Relaxed structures: Im-3m Na(100) on Pnma Ir2Si(001)

5 cells of Na(100) on 4 of Ir2Si(001), with [001] along [010]; the film is strained by +0.7% and −5.0% in the plane and +3.5% along its normal. The learned potential PET-MAD placed the film on the substrate, for up to three pairs of terminations. DFT then relaxed up to 6 Å on each side of the interface, with the rest of the substrate held and the rest of the film rigid, and the same atoms of each slab alone.

The interface (Ir64Na30Si32), relaxed in r2SCAN+rVV10:
126
Lattice="3.9764 0 0 0 21.0587 0 0 0 40.32" pbc="T T F"
Ir 0.998 1.65 7.116
Ir 0.998 6.914 7.116
Ir 0.998 12.179 7.116
Ir 0.998 17.444 7.116
Si 0.996 4.06 7.267
Si 0.996 9.325 7.267
Si 0.996 14.589 7.267
Si 0.996 19.854 7.267
Ir 2.986 0.075 7.878
Ir 2.986 5.34 7.878
Ir 2.986 10.604 7.878
Ir 2.986 15.869 7.878
Ir 2.983 2.783 8.606
Ir 2.983 8.048 8.606
Ir 2.983 13.313 8.606
Ir 2.983 18.577 8.606
Si 0.993 1.564 9.454
Si 0.993 6.829 9.454
Si 0.993 12.094 9.454
Si 0.993 17.358 9.454
Ir 0.995 4.396 9.686
Ir 0.995 9.66 9.686
Ir 0.995 14.925 9.686
Ir 0.995 20.19 9.686
Ir 2.983 0.846 10.726
Ir 2.983 6.11 10.726
Ir 2.983 11.375 10.726
Ir 2.983 16.64 10.726
Si 2.983 3.698 10.959
Si 2.983 8.963 10.959
Si 2.983 14.228 10.959
Si 2.983 19.492 10.959
Ir 0.995 2.497 11.743
Ir 0.995 7.762 11.743
Ir 0.995 13.027 11.743
Ir 0.995 18.291 11.743
Ir 0.994 5.14 12.463
Ir 0.994 10.405 12.463
Ir 0.994 15.669 12.463
Ir 0.994 20.934 12.463
Si 2.982 1.083 13.225
Si 2.982 6.348 13.225
Si 2.982 11.613 13.225
Si 2.982 16.878 13.225
Ir 2.982 3.479 13.433
Ir 2.982 8.743 13.433
Ir 2.982 14.008 13.433
Ir 2.982 19.273 13.433
Ir 0.994 1.786 14.561
Ir 0.994 7.051 14.561
Ir 0.994 12.315 14.561
Ir 0.994 17.58 14.561
Si 0.994 4.181 14.77
Si 0.994 9.446 14.77
Si 0.994 14.711 14.77
Si 0.994 19.975 14.77
Ir 2.982 0.125 15.531
Ir 2.982 5.389 15.531
Ir 2.982 10.654 15.531
Ir 2.982 15.919 15.531
Ir 2.982 8.018 16.247
Ir 2.982 2.751 16.278
Ir 2.982 13.267 16.272
Ir 2.982 18.534 16.282
Si 0.994 1.559 17.077
Si 0.994 6.809 17.051
Si 0.994 12.073 17.092
Si 0.994 17.335 17.096
Ir 0.994 4.413 17.239
Ir 0.994 9.689 17.216
Ir 0.994 14.946 17.233
Ir 0.994 20.218 17.241
Ir 2.983 6.115 18.347
Ir 2.982 0.852 18.378
Ir 2.982 11.336 18.405
Ir 2.982 16.613 18.419
Si 2.982 8.945 18.479
Si 2.982 14.218 18.497
Si 2.982 19.503 18.511
Si 2.982 3.729 18.554
Ir 0.994 7.835 19.334
Ir 0.994 2.595 19.399
Ir 0.994 13.084 19.363
Ir 0.994 18.37 19.384
Ir 0.994 5.349 20.311
Ir 0.994 0.095 20.375
Ir 0.994 10.646 20.53
Ir 0.994 15.935 20.532
Si 2.982 1.392 20.71
Si 2.983 6.652 20.704
Si 2.983 12.004 20.712
Si 2.982 17.261 20.737
Ir 2.982 9.026 20.842
Ir 2.982 14.345 20.862
Ir 2.982 19.593 20.901
Ir 2.983 3.723 20.972
Na 0.995 2.047 22.626
Na 0.995 7.991 22.572
Na 0.995 13.129 22.595
Na 0.995 18.281 22.607
Na 0.996 4.988 23.109
Na 2.985 10.54 23.382
Na 2.985 15.694 23.482
Na 2.985 20.6 23.701
Na 2.985 3.029 25.208
Na 2.986 7.14 25.324
Na 1.003 13.501 26.401
Na 1.005 17.698 26.401
Na 0.999 9.72 26.585
Na 0.999 0.554 26.7
Na 0.999 5.031 27.126
Na 2.989 2.96 28.988
Na 2.989 7.172 28.988
Na 2.989 11.383 28.988
Na 2.989 15.595 28.988
Na 2.989 19.807 28.988
Na 0.999 0.852 31.126
Na 0.999 5.064 31.126
Na 0.999 9.276 31.126
Na 0.999 13.487 31.126
Na 0.999 17.699 31.126
Na 2.991 2.958 33.36
Na 2.991 7.17 33.36
Na 2.991 11.382 33.36
Na 2.991 15.593 33.36
Na 2.991 19.805 33.36

The strained slab of Im-3m Na(100) alone (Na30), relaxed in r2SCAN+rVV10:
30
Lattice="3.9764 0 0 0 21.0587 0 0 0 24" pbc="T T F"
Na 1.005 0.796 6.556
Na 1.005 5.008 6.556
Na 1.005 9.22 6.556
Na 1.005 13.432 6.556
Na 1.005 17.643 6.556
Na 2.991 2.904 8.788
Na 2.991 7.115 8.788
Na 2.991 11.327 8.788
Na 2.991 15.539 8.788
Na 2.991 19.751 8.788
Na 1.003 0.799 10.933
Na 1.003 5.011 10.933
Na 1.003 9.223 10.933
Na 1.003 13.434 10.933
Na 1.003 17.646 10.933
Na 2.993 2.906 13.073
Na 2.993 7.118 13.073
Na 2.993 11.33 13.073
Na 2.993 15.541 13.073
Na 2.993 19.753 13.073
Na 1.003 0.798 15.211
Na 1.003 5.01 15.211
Na 1.003 9.222 15.211
Na 1.003 13.433 15.211
Na 1.003 17.645 15.211
Na 2.994 2.904 17.444
Na 2.994 7.116 17.444
Na 2.994 11.328 17.444
Na 2.994 15.54 17.444
Na 2.994 19.751 17.444
